Relaxed structures: Pnnm Pd2B(101) on Pcca BiGaO3(001)

1 cell of Pd2B(101) on 1 of BiGaO3(001), with [010] along [010]; the film is strained by +0.2% and −4.2% in the plane and +2.5% along its normal. The learned potential PET-MAD placed the film on the substrate, for up to three pairs of terminations. DFT then relaxed up to 6 Å on each side of the interface, with the rest of the substrate held and the rest of the film rigid, and the same atoms of each slab alone.

The interface (10 B, 8 Bi, 8 Ga, 24 O and 20 Pd atoms), relaxed in r2SCAN+rVV10:
70
Lattice="5.1431 0 0 0 5.4134 0 0 0 46.08" pbc="T T F"
O 3.397 3.028 6.896
Bi 4.869 4.145 7.906
Ga 2.709 2.04 8.237
O 0.915 2.176 8.554
O 3.631 0.543 8.826
O 3.619 3.261 9.522
O 0.881 4.848 10.017
Bi 5.062 1.34 10.324
Ga 2.452 4.161 10.667
O 1.88 2.678 11.68
O 3.313 5.403 11.74
Ga 2.572 1.353 12.793
Bi 0 4.06 13.058
O 1.187 0.512 13.679
O 3.956 2.194 13.679
O 1.187 3.219 14.687
O 3.956 4.901 14.687
Bi 0 1.353 15.308
Ga 2.572 4.06 15.573
O 1.854 0 16.652
O 3.289 2.707 16.652
Ga 2.572 1.353 17.732
Bi 0 4.06 17.997
O 3.956 0.512 18.618
O 1.187 2.194 18.618
O 3.956 3.219 19.626
O 1.187 4.901 19.626
Bi 0 1.353 20.247
Ga 2.572 4.06 20.512
O 1.893 2.673 21.562
O 3.288 5.394 21.617
Ga 2.464 1.28 22.674
Bi 5.04 3.948 22.924
O 0.901 0.501 23.318
O 3.61 2.197 23.808
O 3.801 4.803 24.429
O 1.06 3.09 24.579
Bi 5.004 1.202 25.172
Ga 2.646 3.661 25.373
O 1.822 5.397 26.063
B 2.188 0.374 27.264
Pd 3.297 2.326 27.45
Pd 4.241 5.008 27.691
B 5.093 3.179 28.06
Pd 0.911 1.498 28.731
Pd 1.708 4.193 28.743
Pd 3.372 0.744 30.015
Pd 4.364 3.399 30.05
B 5.137 1.587 30.703
B 2.58 4.369 30.683
Pd 1.773 2.57 31.407
Pd 0.813 5.258 31.428
Pd 4.342 1.778 32.663
Pd 3.374 4.484 32.664
B 2.573 2.693 33.376
B 0.002 5.402 33.375
Pd 1.771 0.906 34.088
Pd 0.802 3.612 34.086
Pd 4.346 0.101 35.331
Pd 3.374 2.807 35.331
B 2.565 1.028 36.051
B 0.01 3.737 36.05
Pd 0.777 1.934 36.722
Pd 1.8 4.64 36.722
Pd 3.434 1.097 38.01
Pd 4.285 3.804 38.009
B 0.01 2.114 38.776
B 2.565 4.82 38.778
Pd 0.731 0.243 39.184
Pd 1.843 2.951 39.185

The strained slab of Pnnm Pd2B(101) alone (10 B and 20 Pd atoms), relaxed in r2SCAN+rVV10:
30
Lattice="5.1431 0 0 0 5.4134 0 0 0 25.6" pbc="T T F"
Pd 3.282 2.397 6.961
Pd 4.382 5.104 6.962
B 2.566 0.527 7.4
B 5.097 3.234 7.4
Pd 0.832 1.53 8.154
Pd 1.689 4.236 8.154
Pd 3.327 0.707 9.432
Pd 4.335 3.413 9.431
B 5.116 1.614 10.124
B 2.546 4.321 10.124
Pd 1.735 2.551 10.844
Pd 0.784 5.258 10.843
Pd 4.314 1.74 12.089
Pd 3.347 4.446 12.089
B 2.545 2.655 12.801
B 5.117 5.364 12.8
Pd 1.743 0.868 13.514
Pd 0.774 3.575 13.511
Pd 4.319 0.063 14.756
Pd 3.346 2.769 14.756
B 2.538 0.99 15.476
B 5.125 3.699 15.475
Pd 0.75 1.896 16.147
Pd 1.772 4.602 16.147
Pd 3.406 1.059 17.435
Pd 4.257 3.766 17.435
B 5.125 2.076 18.201
B 2.537 4.782 18.203
Pd 0.704 0.205 18.609
Pd 1.815 2.913 18.61
